Relaxed surfaces of Al4Si (I4/m)

Miller indices refer to the conventional cell with roughly a = 6.4 Å, c = 3.9 Å. A slab's termination, or an adsorbate's site, needn't be the most stable one. Unless it was free, the lattice is the bulk crystal's, which may come from another functional.

A (120) slab (28 Al and 7 Si atoms), relaxed in r2SCAN:
35
Lattice="3.8919 0 0 0 14.0721 0 0 0 22.3763" pbc="T T F"
Al 0 2.756 6.996
Al 0 8.508 6.992
Al 0 11.219 6.995
Al 0 14.036 7.025
Si 0 5.758 7.128
Al 1.946 4.226 8.198
Al 1.946 7.065 8.321
Si 1.946 9.852 8.342
Al 1.946 1.39 8.37
Al 1.946 12.655 8.372
Al 0 2.821 9.769
Al 0 5.623 9.78
Al 0 8.467 9.792
Al 0 11.257 9.782
Si 0 14.042 9.766
Al 1.946 1.397 11.197
Si 1.946 4.222 11.188
Al 1.946 7.046 11.18
Al 1.946 9.85 11.182
Al 1.946 12.665 11.194
Al 0 2.82 12.596
Al 0 5.623 12.607
Si 0 8.474 12.61
Al 0 11.258 12.594
Al 0 14.049 12.584
Al 1.946 7.053 14.006
Al 1.946 9.86 14.004
Si 1.946 12.663 14.035
Al 1.946 1.378 14.056
Al 1.946 4.217 14.178
Si 0 2.685 15.249
Al 0 5.687 15.38
Al 0 8.479 15.352
Al 0 11.296 15.382
Al 0 14.007 15.384

A (120) slab with O added as an adsorbate (56 Al, 1 O and 14 Si atoms), relaxed in r2SCAN with the first 40 atoms held:
71
Lattice="7.7838 0 0 0 14.0721 0 0 0 22.3763" pbc="T T F"
Al 0 2.756 5.746
Al 3.892 2.756 5.746
Al 0 8.508 5.742
Al 3.892 8.508 5.742
Al 0 11.219 5.745
Al 3.892 11.219 5.745
Al 0 14.036 5.775
Al 3.892 14.036 5.775
Si 0 5.758 5.878
Si 3.892 5.758 5.878
Al 1.946 4.226 6.948
Al 5.838 4.226 6.948
Al 1.946 1.39 7.12
Al 5.838 1.39 7.12
Al 1.946 7.065 7.071
Al 5.838 7.065 7.071
Si 1.946 9.852 7.092
Si 5.838 9.852 7.092
Al 1.946 12.655 7.122
Al 5.838 12.655 7.122
Al 0 2.821 8.519
Al 3.892 2.821 8.519
Al 0 5.623 8.53
Al 3.892 5.623 8.53
Al 0 8.467 8.542
Al 3.892 8.467 8.542
Al 0 11.257 8.532
Al 3.892 11.257 8.532
Si 0 14.042 8.516
Si 3.892 14.042 8.516
Al 1.946 1.397 9.947
Al 5.838 1.397 9.947
Si 1.946 4.222 9.938
Si 5.838 4.222 9.938
Al 1.946 7.046 9.93
Al 5.838 7.046 9.93
Al 1.946 9.85 9.932
Al 5.838 9.85 9.932
Al 1.946 12.665 9.944
Al 5.838 12.665 9.944
Al 0.01 2.794 11.35
Al 3.882 2.794 11.35
Al 0.017 5.684 11.306
Al 3.875 5.684 11.306
Al 3.928 11.229 11.333
Al 7.747 11.229 11.333
Si 3.895 8.51 11.365
Si 7.781 8.51 11.365
Al 0.005 0.037 11.552
Al 3.887 0.037 11.552
Si 1.946 12.381 12.61
Al 5.838 4.265 12.688
Al 5.838 7.035 12.741
Si 5.838 12.502 12.733
Al 1.946 4.324 12.79
Al 1.946 7.057 12.775
Al 1.946 9.787 12.778
Al 5.838 9.801 12.774
Al 1.946 1.596 13.161
Al 5.838 1.105 13.552
Si 3.988 3.067 13.932
Si 7.688 3.067 13.932
Al 3.921 5.688 14.091
Al 7.754 5.688 14.091
Al 3.914 8.444 14.141
Al 7.762 8.444 14.141
Al 3.921 11.181 14.186
Al 7.754 11.181 14.186
Al 0.339 13.769 14.322
Al 3.553 13.769 14.322
O 1.946 0.519 14.68

A (120) slab with O added as an adsorbate (56 Al, 1 O and 14 Si atoms), relaxed in r2SCAN with the first 40 atoms held:
71
Lattice="7.7838 0 0 0 14.0721 0 0 0 22.3763" pbc="T T F"
Al 0 2.756 5.746
Al 3.892 2.756 5.746
Al 0 8.508 5.742
Al 3.892 8.508 5.742
Al 0 11.219 5.745
Al 3.892 11.219 5.745
Al 0 14.036 5.775
Al 3.892 14.036 5.775
Si 0 5.758 5.878
Si 3.892 5.758 5.878
Al 1.946 4.226 6.948
Al 5.838 4.226 6.948
Al 1.946 1.39 7.12
Al 5.838 1.39 7.12
Al 1.946 7.065 7.071
Al 5.838 7.065 7.071
Si 1.946 9.852 7.092
Si 5.838 9.852 7.092
Al 1.946 12.655 7.122
Al 5.838 12.655 7.122
Al 0 2.821 8.519
Al 3.892 2.821 8.519
Al 0 5.623 8.53
Al 3.892 5.623 8.53
Al 0 8.467 8.542
Al 3.892 8.467 8.542
Al 0 11.257 8.532
Al 3.892 11.257 8.532
Si 0 14.042 8.516
Si 3.892 14.042 8.516
Al 1.946 1.397 9.947
Al 5.838 1.397 9.947
Si 1.946 4.222 9.938
Si 5.838 4.222 9.938
Al 1.946 7.046 9.93
Al 5.838 7.046 9.93
Al 1.946 9.85 9.932
Al 5.838 9.85 9.932
Al 1.946 12.665 9.944
Al 5.838 12.665 9.944
Al 3.892 11.225 11.327
Al 3.892 14.068 11.339
Al 0 2.791 11.39
Al 3.892 2.825 11.361
Al 0 5.607 11.372
Al 3.892 5.617 11.366
Si 0 8.515 11.401
Si 3.892 8.478 11.355
Al 0 11.258 11.365
Al 0 14.054 11.367
Si 2.004 12.652 12.675
Si 5.779 12.652 12.675
Al 1.948 7.043 12.753
Al 5.836 7.043 12.753
Al 1.952 9.874 12.794
Al 5.832 9.874 12.794
Al 1.961 1.358 12.869
Al 5.823 1.358 12.869
Al 1.906 4.214 12.944
Al 5.878 4.214 12.944
Si 3.892 2.786 14.001
Si 0 2.614 14.052
Al 3.892 5.651 14.124
Al 0 8.465 14.131
Al 3.892 8.462 14.111
Al 3.892 11.319 14.111
Al 0 5.707 14.167
Al 0 11.223 14.185
Al 0 14.029 14.203
Al 3.892 14.006 14.152
O 0 12.621 15.201

A (120) slab with O added as an adsorbate (56 Al, 1 O and 14 Si atoms), relaxed in r2SCAN with the first 40 atoms held:
71
Lattice="7.7838 0 0 0 14.0721 0 0 0 22.3763" pbc="T T F"
Al 0 2.756 5.746
Al 3.892 2.756 5.746
Al 0 8.508 5.742
Al 3.892 8.508 5.742
Al 0 11.219 5.745
Al 3.892 11.219 5.745
Al 0 14.036 5.775
Al 3.892 14.036 5.775
Si 0 5.758 5.878
Si 3.892 5.758 5.878
Al 1.946 4.226 6.948
Al 5.838 4.226 6.948
Al 1.946 1.39 7.12
Al 5.838 1.39 7.12
Al 1.946 7.065 7.071
Al 5.838 7.065 7.071
Si 1.946 9.852 7.092
Si 5.838 9.852 7.092
Al 1.946 12.655 7.122
Al 5.838 12.655 7.122
Al 0 2.821 8.519
Al 3.892 2.821 8.519
Al 0 5.623 8.53
Al 3.892 5.623 8.53
Al 0 8.467 8.542
Al 3.892 8.467 8.542
Al 0 11.257 8.532
Al 3.892 11.257 8.532
Si 0 14.042 8.516
Si 3.892 14.042 8.516
Al 1.946 1.397 9.947
Al 5.838 1.397 9.947
Si 1.946 4.222 9.938
Si 5.838 4.222 9.938
Al 1.946 7.046 9.93
Al 5.838 7.046 9.93
Al 1.946 9.85 9.932
Al 5.838 9.85 9.932
Al 1.946 12.665 9.944
Al 5.838 12.665 9.944
Al 0.022 2.796 11.305
Al 0.014 5.638 11.336
Al 3.905 5.635 11.325
Al 0.034 11.235 11.348
Al 3.885 2.765 11.383
Si 3.897 8.465 11.367
Si 7.781 8.512 11.369
Al 3.862 11.227 11.35
Al 0.014 14.071 11.384
Al 3.833 0 11.53
Si 5.818 12.422 12.601
Al 1.943 7.014 12.738
Al 1.946 4.207 12.784
Al 5.905 4.261 12.811
Al 5.866 7.03 12.77
Al 1.937 9.825 12.793
Al 5.838 9.781 12.764
Al 5.865 1.471 12.916
Si 1.911 12.558 12.864
Si 0.231 2.682 13.866
Al 2.808 0.893 13.956
Si 3.955 3.131 13.99
Al 0.035 5.632 14.147
Al 3.894 5.702 14.092
Al 0.021 8.422 14.126
Al 3.883 8.443 14.111
Al 7.685 13.906 14.133
Al 3.902 11.209 14.178
Al 7.734 11.207 14.204
O 1.079 1.232 14.53
Al 5.014 13.588 14.707

A (120) slab (56 Al and 14 Si atoms), relaxed in r2SCAN with the first 40 atoms held:
70
Lattice="7.7838 0 0 0 14.0721 0 0 0 22.3763" pbc="T T F"
Al 0 2.756 5.746
Al 3.892 2.756 5.746
Al 0 8.508 5.742
Al 3.892 8.508 5.742
Al 0 11.219 5.745
Al 3.892 11.219 5.745
Al 0 14.036 5.775
Al 3.892 14.036 5.775
Si 0 5.758 5.878
Si 3.892 5.758 5.878
Al 1.946 4.226 6.948
Al 5.838 4.226 6.948
Al 1.946 1.39 7.12
Al 5.838 1.39 7.12
Al 1.946 7.065 7.071
Al 5.838 7.065 7.071
Si 1.946 9.852 7.092
Si 5.838 9.852 7.092
Al 1.946 12.655 7.122
Al 5.838 12.655 7.122
Al 0 2.821 8.519
Al 3.892 2.821 8.519
Al 0 5.623 8.53
Al 3.892 5.623 8.53
Al 0 8.467 8.542
Al 3.892 8.467 8.542
Al 0 11.257 8.532
Al 3.892 11.257 8.532
Si 0 14.042 8.516
Si 3.892 14.042 8.516
Al 1.946 1.397 9.947
Al 5.838 1.397 9.947
Si 1.946 4.222 9.938
Si 5.838 4.222 9.938
Al 1.946 7.046 9.93
Al 5.838 7.046 9.93
Al 1.946 9.85 9.932
Al 5.838 9.85 9.932
Al 1.946 12.665 9.944
Al 5.838 12.665 9.944
Al 0 2.826 11.346
Al 3.892 2.826 11.346
Al 0 11.254 11.345
Al 3.892 11.254 11.345
Al 0.001 5.634 11.364
Al 3.891 5.634 11.364
Si 3.893 8.472 11.357
Si 7.783 8.472 11.357
Al 3.893 14.055 11.35
Al 7.783 14.055 11.35
Al 1.946 1.381 12.833
Al 5.838 1.382 12.835
Al 1.946 7.052 12.759
Al 5.838 7.052 12.758
Al 1.946 9.864 12.755
Al 5.838 9.866 12.757
Si 1.946 12.666 12.801
Si 5.838 12.667 12.802
Al 1.946 4.232 12.904
Al 5.838 4.233 12.902
Si 0 2.723 13.99
Si 3.892 2.723 13.99
Al 0 5.672 14.137
Al 3.892 5.672 14.137
Al 0 8.482 14.104
Al 3.892 8.482 14.104
Al 0.001 11.303 14.133
Al 3.891 11.303 14.133
Al 0 14.028 14.145
Al 3.892 14.028 14.145
